Relaxed structures: I4/mmm Bi2O2Te(101) on R-3m KBiS2(11-20)

2 cells of Bi2O2Te(101) on 1 of KBiS2(11-20), with [1-1-1] along [1-100]; the film is strained by +2.5% and −3.6% in the plane and +1.1% along its normal. The learned potential PET-MAD placed the film on the substrate, for up to three pairs of terminations. DFT then relaxed up to 6 Å on each side of the interface, with the rest of the substrate held and the rest of the film rigid, and the same atoms of each slab alone.

The interface (33 Bi, 9 K, 24 O, 18 S and 12 Te atoms), relaxed in r2SCAN+rVV10:
96
Lattice="7.115 0 0 2.3717 7.3547 0 0 0 53.76" pbc="T T F"
K 2.377 7.352 6.759
S 2.401 2.13 7.055
S 7.081 5.235 7.053
Bi 4.737 3.676 7.232
Bi 8.295 3.682 8.803
S 5.894 2.101 8.924
S 3.591 5.255 8.927
K 3.556 0.001 9.043
K 2.375 7.354 11.048
S 2.402 2.098 11.191
Bi 4.742 3.677 11.24
S 7.085 5.259 11.191
K 3.558 0 13.157
S 5.929 2.103 13.157
Bi 1.186 3.677 13.157
S 3.558 5.252 13.157
K 0 0 15.211
S 2.372 2.103 15.211
Bi 4.743 3.677 15.211
S 7.115 5.252 15.211
K 3.558 0 17.265
S 5.929 2.103 17.265
Bi 1.186 3.677 17.265
S 3.558 5.252 17.265
S 2.386 2.056 19.229
S 7.071 5.246 19.236
Bi 4.806 3.685 19.268
K 9.47 7.318 19.47
K 3.511 0.012 21.247
Bi 1.258 3.512 21.39
S 5.931 2.14 21.483
S 3.642 5.244 21.564
S 7.181 5.224 23.184
S 2.359 2.109 23.3
Bi 4.925 3.918 23.364
K 4.904 0.623 24.248
Bi 1.641 4.381 25.479
Bi 0.933 0.736 25.686
O 7.131 2.892 25.861
O 8.492 6.57 25.953
Te 4.741 5.497 26.44
Te 3.394 1.971 26.875
O 8.261 4.554 27.738
O 7.179 0.921 27.757
Bi 6.581 3.118 28.008
Bi 7.816 6.778 28.002
Bi 2.864 4.047 29.335
Bi 1.713 0.397 29.37
O 2.292 6.29 29.646
O 1.105 2.602 29.689
Te 5.807 5.247 30.596
Te 4.589 1.589 30.664
O 1.094 0.572 31.568
O 2.28 4.249 31.568
Bi 7.662 2.77 31.954
Bi 8.848 6.447 31.954
Bi 2.796 0.088 33.104
Bi 3.982 3.765 33.104
O 2.229 2.283 33.503
O 3.415 5.961 33.503
Te 5.79 1.263 34.458
Te 6.976 4.94 34.458
O 2.261 0.243 35.406
O 3.447 3.92 35.406
Bi 1.714 2.441 35.792
Bi 2.9 6.118 35.792
Bi 5.149 3.436 36.942
Bi 6.335 7.114 36.942
O 3.396 1.954 37.34
O 4.582 5.632 37.34
Te 6.957 0.934 38.295
Te 8.143 4.611 38.295
O 4.614 3.591 39.244
O 5.8 7.268 39.244
Bi 2.881 2.112 39.63
Bi 4.067 5.789 39.63
Bi 6.316 3.107 40.779
Bi 7.502 6.785 40.779
O 4.563 1.625 41.178
O 5.749 5.303 41.178
Te 1.009 0.605 42.133
Te 2.194 4.282 42.133
O 5.76 3.269 43.064
O 6.946 6.947 43.064
Bi 3.977 1.844 43.403
Bi 5.163 5.522 43.403
Bi 7.413 2.752 44.692
Bi 8.599 6.429 44.692
O 5.676 1.289 44.953
O 6.862 4.966 44.953
Te 2.235 0.308 46.036
Te 3.421 3.985 46.036
O 6.707 2.974 46.76
O 7.893 6.651 46.76
Bi 4.978 1.505 47.015
Bi 6.164 5.183 47.015

The slab of R-3m KBiS2(11-20) alone (9 Bi, 9 K and 18 S atoms), relaxed in r2SCAN+rVV10:
36
Lattice="7.115 0 0 2.3717 7.3547 0 0 0 30.24" pbc="T T F"
K 2.377 7.352 6.663
S 2.401 2.13 6.96
S 7.081 5.235 6.958
Bi 4.737 3.676 7.136
Bi 8.295 3.682 8.708
S 5.894 2.101 8.829
S 3.591 5.255 8.831
K 3.556 0.001 8.947
K 2.375 7.354 10.952
S 2.402 2.098 11.095
Bi 4.742 3.677 11.144
S 7.085 5.259 11.095
K 3.558 0 13.062
S 5.929 2.103 13.062
Bi 1.186 3.677 13.062
S 3.558 5.252 13.062
K 0 0 15.116
S 2.372 2.103 15.116
Bi 4.743 3.677 15.116
S 7.115 5.252 15.116
K 3.558 0 17.17
S 5.929 2.103 17.17
Bi 1.186 3.677 17.17
S 3.558 5.252 17.17
S 2.414 2.099 19.139
Bi 4.729 3.669 19.094
S 7.092 5.26 19.151
K 0.011 0.002 19.278
K 3.555 0.004 21.281
S 5.889 2.104 21.408
S 3.588 5.256 21.397
Bi 8.262 3.725 21.531
Bi 4.691 3.653 23.099
S 2.413 2.147 23.281
S 7.091 5.259 23.279
K 0.013 0.002 23.577

The strained slab of I4/mmm Bi2O2Te(101) alone (24 Bi, 24 O and 12 Te atoms), relaxed in r2SCAN+rVV10:
60
Lattice="7.115 0 0 2.3717 7.3547 0 0 0 34.56" pbc="T T F"
Bi 0.694 0.691 6.619
Bi 1.881 4.369 6.619
O 7.26 2.892 6.874
O 8.445 6.57 6.874
Te 3.398 1.883 7.625
Te 4.584 5.561 7.625
O 7.106 0.901 8.671
O 8.292 4.578 8.671
Bi 6.58 3.11 8.944
Bi 7.766 6.787 8.944
Bi 1.72 0.346 10.257
Bi 2.906 4.024 10.257
O 1.097 2.598 10.575
O 2.283 6.276 10.575
Te 4.618 1.573 11.545
Te 5.803 5.251 11.545
O 1.113 0.558 12.476
O 2.299 4.235 12.476
Bi 7.681 2.756 12.861
Bi 8.867 6.434 12.861
Bi 2.814 0.074 14.011
Bi 4 3.752 14.011
O 2.247 2.27 14.41
O 3.433 5.947 14.41
Te 5.808 1.249 15.365
Te 6.994 4.927 15.365
O 2.28 0.229 16.314
O 3.466 3.906 16.314
Bi 1.733 2.427 16.699
Bi 2.918 6.105 16.699
Bi 5.167 3.422 17.849
Bi 6.353 7.1 17.849
O 3.414 1.941 18.248
O 4.6 5.618 18.248
Te 6.975 0.92 19.203
Te 8.161 4.598 19.203
O 4.633 3.577 20.151
O 5.818 7.255 20.151
Bi 2.9 2.098 20.537
Bi 4.085 5.776 20.537
Bi 6.334 3.094 21.687
Bi 7.52 6.771 21.687
O 4.581 1.612 22.086
O 5.767 5.289 22.086
Te 1.027 0.591 23.041
Te 2.213 4.269 23.041
O 5.778 3.256 23.972
O 6.964 6.933 23.972
Bi 3.995 1.831 24.311
Bi 5.181 5.508 24.311
Bi 7.432 2.738 25.6
Bi 8.618 6.415 25.6
O 5.695 1.275 25.86
O 6.881 4.952 25.86
Te 2.254 0.294 26.944
Te 3.44 3.972 26.944
O 6.725 2.96 27.668
O 7.911 6.638 27.668
Bi 4.996 1.492 27.923
Bi 6.182 5.169 27.923
